Relaxed crystal structures

Ga3Si6N11 (P-62m), relaxed in r2SCAN:
{"group": "P-62m", "cell": {"a": 9.805, "c": 2.952}, "sites": [["Ga", "3g", 0.3841, 0, 0.5], ["Si", "6j", 0.4736, 0.294, 0], ["N", "2c", "1/3", "2/3", 0], ["N", "3f", 0.5206, 0, 0], ["N", "6k", 0.3882, 0.1945, 0.5]]}

Ga2W6N9 (P-62m), relaxed in r2SCAN:
{"group": "P-62m", "cell": {"a": 4.973, "c": 10.14}, "sites": [["Ga", "2e", 0, 0, 0.3811], ["W", "6i", 0.6628, 0, 0.1403], ["N", "6i", 0.3232, 0, 0.2629], ["N", "3f", 0.3282, 0, 0]]}

Ga2Ta3W3N9 (P31m), relaxed in r2SCAN:
{"group": "P31m", "cell": {"a": 5.082, "c": 10.091}, "sites": [["Ga", "1a", 0, 0, 0.386], ["Ga", "1a", 0, 0, 0.6244], ["Ta", "3c", 0.6461, 0, 0.1517], ["W", "3c", 0.6625, 0, 0.8648], ["N", "3c", 0.3118, 0, 0.2685], ["N", "3c", 0.3189, 0, 0.7429], ["N", "3c", 0.3301, 0, -0.0016]]}

TaWN3 (R3m), relaxed in r2SCAN:
{"group": "R3m", "cell": {"a": 2.964, "c": 23.676}, "sites": [["Ta", "3a", 0, 0, 0.3987], ["W", "3a", 0, 0, 0.2733], ["N", "3a", 0, 0, -0.0009], ["N", "3a", 0, 0, 0.1082], ["N", "3a", 0, 0, 0.8943]]}

Ga2Mo6N9 (P-62m), relaxed in r2SCAN:
{"group": "P-62m", "cell": {"a": 4.961, "c": 10.099}, "sites": [["Ga", "2e", 0, 0, 0.3806], ["Mo", "6i", 0.6632, 0, 0.1397], ["N", "6i", 0.3231, 0, 0.2625], ["N", "3f", 0.3282, 0, 0]]}

KGa2W6N9 (P-6), relaxed in r2SCAN:
{"group": "P-6", "cell": {"a": 5.012, "c": 10.079}, "sites": [["K", "1d", "1/3", "2/3", 0.5], ["Ga", "2g", 0, 0, 0.3759], ["W", "6l", 0.6628, 0.0003, 0.1408], ["N", "6l", 0.3248, -0.0009, 0.2655], ["N", "3j", 0.3284, -0.0003, 0]]}

KGa2Mo6N9 (P-6), relaxed in r2SCAN:
{"group": "P-6", "cell": {"a": 5.01, "c": 9.971}, "sites": [["K", "1d", "1/3", "2/3", 0.5], ["Ga", "2g", 0, 0, 0.3759], ["Mo", "6l", 0.6631, 0.0003, 0.1409], ["N", "6l", 0.3252, -0.0008, 0.2663], ["N", "3j", 0.3289, -0.0003, 0]]}

NaGa2Mo6N9 (P-6), relaxed in r2SCAN:
{"group": "P-6", "cell": {"a": 4.999, "c": 9.829}, "sites": [["Na", "1a", 0, 0, 0], ["Ga", "2h", "1/3", "2/3", 0.1212], ["Mo", "6l", 0.3339, 0.0042, 0.3569], ["N", "3k", 0.0042, 0.6674, 0.5], ["N", "6l", 0.0066, 0.6694, 0.2294]]}

KGa2Mo6N9 (P-6c2), relaxed in r2SCAN:
{"group": "P-6c2", "cell": {"a": 5.01, "c": 19.942}, "sites": [["K", "2c", "1/3", "2/3", 0], ["Ga", "4g", 0, 0, 0.062], ["Mo", "12l", 0.6631, 0.0003, 0.1795], ["N", "12l", 0.3251, -0.0009, 0.1168], ["N", "6k", 0.3289, -0.0003, 0.25]]}

KGa2Mo6N9 (P-6m2), relaxed in r2SCAN:
{"group": "P-6m2", "cell": {"a": 2.905, "c": 25.785}, "sites": [["K", "1f", "2/3", "1/3", 0.5], ["Ga", "2i", "2/3", "1/3", 0.159], ["Mo", "2h", "1/3", "2/3", 0.0534], ["Mo", "2g", 0, 0, 0.2648], ["Mo", "2g", 0, 0, 0.3737], ["N", "1a", 0, 0, 0], ["N", "2g", 0, 0, 0.1083], ["N", "2h", "1/3", "2/3", 0.2111], ["N", "2h", "1/3", "2/3", 0.3185], ["N", "2h", "1/3", "2/3", 0.4202]]}

KGa2Mo6N9 (P-6), relaxed in r2SCAN:
{"group": "P-6", "cell": {"a": 5.101, "c": 9.874}, "sites": [["K", "1d", "1/3", "2/3", 0.5], ["Ga", "2g", 0, 0, 0.3745], ["Mo", "6l", 0.6437, 0.0167, 0.1434], ["N", "6l", 0.3173, -0.0022, 0.2651], ["N", "1a", 0, 0, 0], ["N", "1c", "1/3", "2/3", 0], ["N", "1e", "2/3", "1/3", 0]]}
